Relaxed structures: LaGaO3/KTaO3 on KTaO3(001)

Each layer is strained to the substrate's lattice, and an alloy is one ordered cell. In a superlattice, the layers' middles were held while the interfaces relaxed.

Bulk LaGaO3, strained in its (001) plane, started from a⁻a⁻c⁻ tilts (LaGaO3), relaxed in r2SCAN:
{"group": "C2/c", "cell": {"a": 9.469, "b": 5.643, "c": 5.643, "beta": 126.56}, "sites": [["Ga", "4d", 0.25, 0.25, 0.5], ["La", "4e", 0, 0.256, 0.75], ["O", "4e", 0, 0.1727, 0.25], ["O", "8f", 0.2091, 0.4996, 0.2087]]}
